Relaxed structures: Fe15Ni

One point defect at a time was put into Fe15Ni: Fe vacancy (site 1 of 4); Fe vacancy (site 4 of 4). The perfect cell has 32 atoms. Its lattice was held, and the atoms relaxed.

Fe15Ni (Pm-3m), spin-polarized, relaxed in r2SCAN:
{"group": "Pm-3m", "cell": {"a": 5.721}, "sites": [["Fe", "1a", 0, 0, 0], ["Fe", "3c", 0, 0.5, 0.5], ["Fe", "3d", 0, 0, 0.5], ["Fe", "8g", 0.2507, 0.2507, 0.2507], ["Ni", "1b", 0.5, 0.5, 0.5]]}

Fe15Ni (Pm-3m), spin-polarized, relaxed in PBEsol:
{"group": "Pm-3m", "cell": {"a": 5.588}, "sites": [["Fe", "1a", 0, 0, 0], ["Fe", "3c", 0, 0.5, 0.5], ["Fe", "3d", 0, 0, 0.5], ["Fe", "8g", 0.249, 0.249, 0.249], ["Ni", "1b", 0.5, 0.5, 0.5]]}

Fe15Ni (Pm-3m), spin-polarized, relaxed in r2SCAN+rVV10:
{"group": "Pm-3m", "cell": {"a": 5.701}, "sites": [["Fe", "1a", 0, 0, 0], ["Fe", "3c", 0, 0.5, 0.5], ["Fe", "3d", 0, 0, 0.5], ["Fe", "8g", 0.2507, 0.2507, 0.2507], ["Ni", "1b", 0.5, 0.5, 0.5]]}

A neutral Fe vacancy (site 1 of 4) in Fe15Ni (Pm-3m), 32-atom cell, spin-polarized, relaxed in r2SCAN:
{"group": "Fm-3m", "cell": {"a": 11.443}, "sites": [["Fe", "4b", 0, 0, 0.5], ["Fe", "24d", 0, 0.25, 0.25], ["Fe", "24e", 0, 0, 0.2553], ["Fe", "32f", 0.119, 0.119, 0.119], ["Fe", "32f", 0.1271, 0.1271, 0.3729], ["Ni", "8c", 0.25, 0.25, 0.25]]}

A neutral Fe vacancy (site 1 of 4) in Fe15Ni (Pm-3m), 32-atom cell, spin-polarized, relaxed in PBEsol:
{"group": "Fm-3m", "cell": {"a": 11.177}, "sites": [["Fe", "4b", 0, 0, 0.5], ["Fe", "24d", 0, 0.25, 0.25], ["Fe", "24e", 0, 0, 0.2506], ["Fe", "32f", 0.1211, 0.1211, 0.1211], ["Fe", "32f", 0.1249, 0.1249, 0.3751], ["Ni", "8c", 0.25, 0.25, 0.25]]}

A neutral Fe vacancy (site 1 of 4) in Fe15Ni (Pm-3m), 32-atom cell, spin-polarized, relaxed in r2SCAN+rVV10:
{"group": "Fm-3m", "cell": {"a": 11.401}, "sites": [["Fe", "4b", 0, 0, 0.5], ["Fe", "24d", 0, 0.25, 0.25], ["Fe", "24e", 0, 0, 0.2554], ["Fe", "32f", 0.119, 0.119, 0.119], ["Fe", "32f", 0.1271, 0.1271, 0.3729], ["Ni", "8c", 0.25, 0.25, 0.25]]}

A neutral Fe vacancy (site 4 of 4) in Fe15Ni (Pm-3m), 32-atom cell, spin-polarized, relaxed in r2SCAN:
{"group": "R3m", "cell": {"a": 8.091, "c": 19.82}, "sites": [["Fe", "3a", 0, 0, 0.0062], ["Fe", "3a", 0, 0, 0.3747], ["Fe", "3a", 0, 0, 0.4989], ["Fe", "3a", 0, 0, 0.6245], ["Fe", "3a", 0, 0, 0.8749], ["Fe", "9b", 0.0001, 0.5001, 0.6248], ["Fe", "9b", 0.0015, 0.5008, 0.0007], ["Fe", "9b", 0.0079, 0.504, 0.373], ["Fe", "9b", 0.0161, 0.508, 0.7512], ["Fe", "9b", 0.1668, 0.3337, 0.4585], ["Fe", "9b", 0.1673, 0.3345, 0.2102], ["Fe", "9b", 0.1682, 0.3365, 0.5825], ["Fe", "9b", 0.1752, 0.3505, 0.8308], ["Ni", "3a", 0, 0, 0.25], ["Ni", "3a", 0, 0, 0.7511]]}

A neutral Fe vacancy (site 4 of 4) in Fe15Ni (Pm-3m), 32-atom cell, spin-polarized, relaxed in PBEsol:
{"group": "R3m", "cell": {"a": 7.903, "c": 19.359}, "sites": [["Fe", "3a", 0, 0, 0.0042], ["Fe", "3a", 0, 0, 0.3747], ["Fe", "3a", 0, 0, 0.5], ["Fe", "3a", 0, 0, 0.6241], ["Fe", "3a", 0, 0, 0.8747], ["Fe", "9b", 0.0002, 0.5001, 0.0003], ["Fe", "9b", 0.0009, 0.5004, 0.1251], ["Fe", "9b", 0.0018, 0.5009, 0.6251], ["Fe", "9b", 0.0075, 0.5038, 0.7509], ["Fe", "9b", 0.1669, 0.3337, 0.7076], ["Fe", "9b", 0.1675, 0.3349, 0.2086], ["Fe", "9b", 0.1676, 0.3352, 0.5833], ["Fe", "9b", 0.1708, 0.3417, 0.8325], ["Ni", "3a", 0, 0, 0.2482], ["Ni", "3a", 0, 0, 0.7494]]}

A neutral Fe vacancy (site 4 of 4) in Fe15Ni (Pm-3m), 32-atom cell, spin-polarized, relaxed in r2SCAN+rVV10:
{"group": "R3m", "cell": {"a": 8.062, "c": 19.747}, "sites": [["Fe", "3a", 0, 0, 0.0063], ["Fe", "3a", 0, 0, 0.3747], ["Fe", "3a", 0, 0, 0.4989], ["Fe", "3a", 0, 0, 0.6245], ["Fe", "3a", 0, 0, 0.8749], ["Fe", "9b", 0.0001, 0.5001, 0.6248], ["Fe", "9b", 0.0015, 0.5008, 0.0007], ["Fe", "9b", 0.0079, 0.504, 0.373], ["Fe", "9b", 0.0159, 0.508, 0.7512], ["Fe", "9b", 0.1668, 0.3337, 0.4585], ["Fe", "9b", 0.1673, 0.3347, 0.2102], ["Fe", "9b", 0.1683, 0.3366, 0.5825], ["Fe", "9b", 0.1754, 0.3508, 0.8308], ["Ni", "3a", 0, 0, 0.25], ["Ni", "3a", 0, 0, 0.7512]]}
